Relaxed structures: I4/mmm In(101) on Fd-3m YRh2(111)

7 cells of In(101) on 3 of YRh2(111), with [12-1] along [1-21]; the film is strained by +4.7% and +4.1% in the plane and −7.4% along its normal. The learned potential PET-MAD placed the film on the substrate, for up to three pairs of terminations. DFT then relaxed up to 6 Å on each side of the interface, with the rest of the substrate held and the rest of the film rigid, and the same atoms of each slab alone.

The interface (In35Rh36Y18), relaxed in r2SCAN+rVV10:
89
Lattice="0 9.1634 0 -7.9357 -4.5817 0 0 0 38.4" pbc="T T F"
Y -7.918 -1.528 7.159
Y -5.272 3.054 7.159
Y -2.627 7.636 7.159
Rh -5.283 -1.504 8.549
Rh -3.981 0.745 8.546
Rh -7.928 3.077 8.549
Rh -2.638 3.077 8.549
Rh -6.627 5.326 8.546
Rh -1.336 5.326 8.546
Rh -6.582 0.751 8.555
Rh -1.292 0.751 8.555
Rh -3.937 5.332 8.555
Y -7.934 -1.525 10.285
Y -2.644 -1.525 10.285
Y -5.289 3.056 10.285
Rh -5.291 -3.054 10.627
Rh -2.645 1.528 10.627
Rh 0 6.109 10.627
Y -5.291 0 11.235
Y -0.001 0 11.235
Y -2.646 4.582 11.235
Rh -6.613 -2.291 12.855
Rh -3.968 -2.291 12.855
Rh -2.645 0 12.855
Rh -6.613 2.291 12.855
Rh -3.968 2.291 12.855
Rh -1.323 2.291 12.855
Rh -5.29 4.582 12.855
Rh 0 4.582 12.855
Rh -1.323 6.873 12.855
Y -7.934 -4.576 14.496
Y -5.289 -0.001 14.491
Y -2.657 4.585 14.491
Rh -2.64 -1.525 14.975
Rh -5.295 3.066 15.034
Rh -0.007 3.058 14.968
Y -7.931 1.53 15.572
Y -2.65 1.532 15.586
Y -5.282 6.102 15.612
Rh -6.607 -0.789 17.117
Rh -3.958 -0.779 17.135
Rh -1.332 -0.766 17.148
Rh -0.025 1.535 17.115
Rh -1.304 3.832 17.123
Rh -2.639 6.113 17.14
Rh -5.283 1.503 17.169
Rh -6.626 3.834 17.188
Rh -3.95 3.814 17.203
Y -7.656 1.686 18.835
Y -2.91 1.679 18.886
Y -5.351 5.762 18.929
Rh -5.273 -0.438 19.38
Rh -0.345 0.242 19.396
Rh -2.379 4.725 19.355
In -7.91 -1.491 19.526
In -2.629 7.621 19.545
In -5.309 1.29 21.316
In -3.969 3.974 21.322
In -7.205 3.61 21.49
In -1.087 5.372 21.614
In -1.23 1.281 21.75
In -4.998 -1.674 21.815
In -2.332 -1.117 23.474
In -7.791 -1.459 23.639
In -6.014 5.187 23.634
In -3.514 1.889 23.71
In -6.915 1.564 23.833
In -2.876 5.029 23.897
In -7.706 -3.781 26.222
In -6.573 -0.508 26.222
In -3.172 0.146 26.222
In -5.439 2.764 26.222
In -2.038 3.419 26.222
In -4.305 6.037 26.222
In -0.904 6.691 26.222
In -6.208 -2.493 28.689
In -5.074 0.78 28.689
In -1.673 1.435 28.689
In -7.341 3.398 28.689
In -3.94 4.053 28.689
In -0.539 4.707 28.689
In -2.807 7.325 28.689
In -4.708 -1.193 31.282
In -1.307 -0.538 31.282
In -6.976 1.425 31.282
In -3.575 2.08 31.282
In -0.174 2.734 31.282
In -5.842 4.698 31.282
In -2.441 5.353 31.282

The strained slab of I4/mmm In(101) alone (In35), relaxed in r2SCAN+rVV10:
35
Lattice="0 9.1634 0 -7.9357 -4.5817 0 0 0 24" pbc="T T F"
In -5.892 -2.271 6.916
In -4.758 1.001 6.916
In -1.357 1.656 6.916
In -7.025 3.619 6.916
In -3.624 4.274 6.916
In -0.223 4.929 6.916
In -2.491 7.547 6.916
In -4.55 -1.002 9.478
In -1.149 -0.348 9.478
In -6.818 1.616 9.478
In -3.417 2.27 9.478
In -0.016 2.925 9.478
In -5.684 4.888 9.478
In -2.283 5.543 9.478
In -7.603 -3.674 11.998
In -6.469 -0.402 11.998
In -3.068 0.253 11.998
In -5.336 2.871 11.998
In -1.935 3.525 11.998
In -4.202 6.144 11.998
In -0.801 6.798 11.998
In -6.104 -2.386 14.466
In -4.971 0.886 14.466
In -1.57 1.541 14.466
In -7.238 3.505 14.466
In -3.837 4.159 14.466
In -0.436 4.814 14.466
In -2.704 7.432 14.466
In -4.605 -1.086 17.058
In -1.204 -0.432 17.058
In -6.873 1.532 17.058
In -3.472 2.186 17.058
In -0.071 2.841 17.058
In -5.739 4.805 17.058
In -2.338 5.459 17.058

The interface (In35Rh36Y18), relaxed in r2SCAN+rVV10:
89
Lattice="0 9.1634 0 -7.9357 -4.5817 0 0 0 38.4" pbc="T T F"
Rh -5.281 0.001 7.436
Rh -7.926 4.583 7.436
Rh -2.635 4.583 7.436
Y -5.29 3.045 7.888
Y 0 3.045 7.888
Y -2.645 7.627 7.888
Rh -5.298 -1.544 9.483
Rh -6.621 0.768 9.488
Rh -3.954 0.755 9.494
Rh -1.33 0.768 9.488
Rh -2.652 3.037 9.483
Rh -6.599 5.337 9.494
Rh -3.975 5.35 9.488
Rh -1.309 5.337 9.494
Rh -0.007 7.619 9.483
Y -5.29 3.05 11.128
Y 0 3.05 11.128
Y -2.645 7.632 11.128
Rh -7.933 1.525 11.666
Rh -2.643 1.525 11.666
Rh -5.288 6.107 11.666
Y -5.291 -0.004 12.153
Y -2.645 4.577 12.153
Y 0 9.159 12.153
Rh -6.613 -2.291 13.824
Rh -3.968 -2.291 13.824
Rh -2.645 0 13.824
Rh -6.613 2.291 13.824
Rh -3.968 2.291 13.824
Rh -1.323 2.291 13.824
Rh -5.29 4.582 13.824
Rh 0 4.582 13.824
Rh -1.323 6.873 13.824
Y -5.293 0 15.417
Y -2.652 4.576 15.415
Y -0.004 9.158 15.414
Rh -2.656 -1.526 15.972
Rh -5.296 3.054 15.975
Rh -0.012 3.05 15.969
Y -5.29 6.102 16.435
Y -0.001 6.095 16.434
Y -2.644 1.512 16.451
Rh -6.62 -0.787 18.101
Rh -3.961 -0.771 18.116
Rh -5.297 1.515 18.096
Rh -0.001 1.51 18.088
Rh -6.62 3.799 18.109
Rh -3.974 3.803 18.114
Rh -1.326 3.799 18.109
Rh -2.653 6.092 18.087
Rh -1.323 8.366 18.115
Y -2.644 1.51 19.627
Y -5.285 6.09 19.599
Y -0.014 6.081 19.592
In -7.918 -1.544 20.503
In -2.673 -1.544 20.529
In -5.304 -0.023 20.51
In -5.296 3.015 20.498
In -7.932 4.569 20.494
In -2.641 4.568 20.524
In -7.623 2.713 23.047
In -1.671 0.344 23.062
In -3.396 2.664 23.082
In -5.41 4.824 23.095
In -1.3 4.827 23.314
In -7.281 -2.129 23.469
In -3.59 -1.975 23.495
In -5.604 0.546 23.465
In -5.145 -0.946 26.111
In -1.744 -0.291 26.111
In -7.413 1.672 26.111
In -4.012 2.327 26.111
In -0.611 2.981 26.111
In -6.279 4.945 26.111
In -2.878 5.599 26.111
In -7.048 -0.312 28.579
In -3.647 0.343 28.579
In -0.246 0.997 28.579
In -5.914 2.961 28.579
In -2.513 3.615 28.579
In -4.78 6.233 28.579
In -1.379 6.888 28.579
In -6.682 -2.285 31.171
In -3.281 -1.63 31.171
In -5.548 0.988 31.171
In -2.147 1.642 31.171
In -7.816 3.606 31.171
In -4.415 4.26 31.171
In -1.014 4.915 31.171

The interface (In35Rh36Y18), relaxed in r2SCAN+rVV10:
89
Lattice="0 9.1634 0 -7.9357 -4.5817 0 0 0 38.4" pbc="T T F"
Rh -6.625 -3.825 7.633
Rh -5.294 -1.517 7.631
Rh -6.604 0.752 7.628
Rh -3.979 0.756 7.633
Rh -1.314 0.752 7.628
Rh -2.649 3.064 7.631
Rh -3.959 5.334 7.628
Rh -1.334 5.338 7.633
Rh -0.004 7.646 7.631
Y -5.294 3.051 8.8
Y -0.003 3.051 8.8
Y -2.649 7.633 8.8
Rh -7.934 1.525 9.707
Rh -2.643 1.525 9.707
Rh -5.289 6.107 9.707
Y -5.292 -0.003 10.151
Y -2.647 4.578 10.151
Y -0.002 9.16 10.151
Rh -6.63 -2.285 11.798
Rh -2.645 -0.024 11.795
Rh -6.593 2.3 11.794
Rh -3.984 2.297 11.798
Rh -1.303 2.3 11.794
Rh -5.29 4.558 11.795
Rh 0.001 4.558 11.795
Rh -3.948 6.881 11.794
Rh -1.339 6.878 11.798
Y -5.29 0 13.432
Y 0 0 13.432
Y -2.645 4.582 13.432
Rh -5.294 3.037 13.998
Rh -0.02 3.071 14.006
Rh -2.618 7.639 14.003
Y -5.295 -3.05 14.311
Y -2.647 1.53 14.409
Y -0.007 6.112 14.423
Rh -6.609 -0.749 16.14
Rh -3.964 -0.74 16.119
Rh -0.018 1.514 16.132
Rh -6.627 3.811 16.126
Rh -3.948 3.808 16.127
Rh -2.635 6.095 16.144
Rh -5.3 1.506 16.156
Rh -1.332 3.822 16.184
Rh -1.307 8.402 16.187
Y -5.283 6.1 17.39
Y -2.632 1.528 17.614
Y -0.012 6.097 17.645
Rh -5.276 -0.071 18.394
Rh -7.85 4.619 18.403
Rh -2.71 4.595 18.418
Y -7.923 -1.565 18.647
Y -2.662 -1.507 18.635
Y -5.268 3.029 18.611
In -5.326 5.995 20.488
In -6.738 0.323 20.713
In -1.033 0.987 20.747
In -7.502 3.158 20.689
In -1.641 5.664 20.711
In -3.934 0.36 20.759
In -3.091 3.241 20.804
In -7.19 -2.179 22.895
In -5.301 3.994 22.939
In -3.755 -1.919 22.984
In -2.625 1.454 23.333
In -5.866 0.854 23.386
In -1.664 4.627 23.395
In -0.583 8.011 23.354
In -5.619 -1.094 25.725
In -2.217 -0.44 25.725
In -7.886 1.524 25.725
In -4.485 2.178 25.725
In -1.084 2.833 25.725
In -6.752 4.797 25.725
In -3.351 5.451 25.725
In -7.521 -0.46 28.192
In -4.12 0.194 28.192
In -0.719 0.849 28.192
In -6.387 2.812 28.192
In -2.986 3.467 28.192
In -5.253 6.085 28.192
In -1.852 6.739 28.192
In -7.155 -2.433 30.785
In -3.754 -1.779 30.785
In -6.022 0.839 30.785
In -2.621 1.494 30.785
In -4.888 4.112 30.785
In -1.487 4.767 30.785
In -0.353 8.039 30.785
